Relaxed structures from a DFT study of AlH(CH3) adsorbed on Al-terminated θ-CuAl2(001) precovered with 2.2 hfac per nm²

They can include metastable forms and reference structures, such as a clean host or a free molecule. Learned potentials proposed many of the starting structures, and made any amorphous part.

A slab (Al80C20Cu30F24H4O8), relaxed in rev-vdW-DF2 with the first 60 atoms held:
166
Lattice="13.5152 0 0 0 13.5152 0 0 0 25" pbc="T T F"
Al 2.275 0.068 6
Al 5.474 0.428 6
Al 13.447 2.275 6
Al 3.131 2.635 6
Al 7.681 2.771 6
Al 10.88 3.131 6
Al 5.338 4.978 6
Al 8.537 5.338 6
Al 13.087 5.474 6
Al 2.771 5.834 6
Al 10.744 7.681 6
Al 0.428 8.041 6
Al 4.978 8.177 6
Al 8.177 8.537 6
Al 2.635 10.384 6
Al 5.834 10.744 6
Al 10.384 10.88 6
Al 0.068 11.24 6
Al 8.041 13.087 6
Al 11.24 13.447 6
Cu 0 0 7.218
Cu 9.461 1.352 7.218
Cu 5.406 2.703 7.218
Cu 1.352 4.055 7.218
Cu 10.812 5.406 7.218
Cu 6.758 6.758 7.218
Cu 2.703 8.109 7.218
Cu 12.164 9.461 7.218
Cu 8.109 10.812 7.218
Cu 4.055 12.164 7.218
Al 3.987 0.924 8.435
Al 7.186 1.284 8.435
Al 11.736 1.419 8.435
Al 1.419 1.779 8.435
Al 9.393 3.627 8.435
Al 12.591 3.987 8.435
Al 3.627 4.122 8.435
Al 6.826 4.482 8.435
Al 1.284 6.33 8.435
Al 4.482 6.69 8.435
Al 9.033 6.826 8.435
Al 12.232 7.186 8.435
Al 6.69 9.033 8.435
Al 9.889 9.393 8.435
Al 0.924 9.529 8.435
Al 4.122 9.889 8.435
Al 12.096 11.736 8.435
Al 1.779 12.096 8.435
Al 6.33 12.232 8.435
Al 9.529 12.591 8.435
Cu 0 0 9.653
Cu 9.461 1.352 9.653
Cu 5.406 2.703 9.653
Cu 1.352 4.055 9.653
Cu 10.812 5.406 9.653
Cu 6.758 6.758 9.653
Cu 2.703 8.109 9.653
Cu 12.164 9.461 9.653
Cu 8.109 10.812 9.653
Cu 4.055 12.164 9.653
Al 5.51 0.449 10.728
Al 10.963 3.121 10.715
Al 8.024 13.132 10.716
Al 3.129 2.579 10.832
Al 2.831 5.82 10.765
Al 0.378 8.027 10.846
Al 4.989 8.195 10.8
Al 8.208 8.544 10.791
Al 2.593 10.423 10.769
Al 5.822 10.729 10.825
Al 11.25 13.413 10.847
Al 2.27 0.045 10.934
Al 0.007 2.263 10.871
Al 7.705 2.78 10.913
Al 5.416 4.972 10.877
Al 8.552 5.326 10.879
Al 13.076 5.463 10.909
Al 10.754 7.697 10.865
Al 10.385 10.877 10.89
Al 0.023 11.279 10.888
Cu 9.518 1.383 12.104
Cu 10.821 5.457 12.113
Cu 2.652 8.132 12.109
Cu 8.079 10.868 12.064
Cu 4.104 12.196 12.09
Cu 0.052 0.013 12.184
Cu 5.483 2.746 12.156
Cu 1.354 4.053 12.17
Cu 6.798 6.75 12.161
Cu 12.152 9.536 12.175
Al 6.424 12.487 12.926
Al 11.831 1.657 12.992
Al 3.673 4.272 13.007
Al 1.035 9.761 13.028
Al 4.15 0.952 13.067
Al 9.611 3.631 13.125
Al 1.237 6.391 13.062
Al 4.451 6.793 13.093
Al 9.067 7.056 13.147
Al 6.684 9.064 13.111
Al 4.139 9.902 13.093
Al 9.426 12.675 13.054
Al 9.777 9.62 13.328
Al 7.322 1.399 13.391
Al 1.242 1.922 13.442
Al 12.618 4.167 13.428
Al 6.649 4.667 13.449
Al 11.864 7.444 13.38
Al 12.354 11.814 13.445
Al 2.001 12.188 13.443
O 2.775 1.19 14.307
O 8.157 3.884 14.296
O 13.305 6.717 14.28
O 10.662 12.038 14.306
O 10.571 7.205 14.72
O 0.218 1.963 14.935
C 7.773 2.641 15.032
O 5.677 4.79 14.966
C 10.226 10.793 15.011
O 13.197 11.289 14.952
C 13.016 5.476 15.066
C 2.452 13.463 15.073
F 1.881 5.561 15.218
F 10.149 2.553 15.281
F 8.183 12.02 15.32
F 4.851 13.38 15.262
C 10.756 6.356 15.775
C 12.594 10.453 15.815
C 0.352 1.047 15.916
C 8.947 2.29 15.933
C 6.6 2.803 15.922
C 5.71 3.808 15.881
C 11.825 5.561 15.94
C 11.278 10.184 15.858
C 9.069 11.159 15.935
C 3.663 13.124 15.938
C 1.316 0.118 15.999
C 0.715 5.359 15.976
F 1.033 9.129 16.011
F 3.406 3.402 16.181
F 8.422 6.24 16.164
F 11.623 0.431 16.294
F 8.933 0.988 16.267
F 8.367 10.055 16.281
F 3.672 11.816 16.275
F 0.815 4.174 16.575
H 10.919 9.463 16.593
H 6.493 2.041 16.696
C 0.059 9.776 16.738
C 4.537 3.844 16.828
H 11.843 4.903 16.811
C 9.633 6.436 16.775
H 1.265 12.911 16.813
C 12.713 1.017 16.884
F 0.764 6.311 16.932
F 3.759 0.321 17.079
F 9.014 3 17.076
F 9.439 11.776 17.076
F 12.322 2.261 17.262
F 4.272 5.097 17.258
F 9.569 7.673 17.34
F 13 8.866 17.545
F 0.716 10.671 17.521
F 9.749 5.542 17.767
F 4.703 3.055 17.907
F 12.979 0.31 18
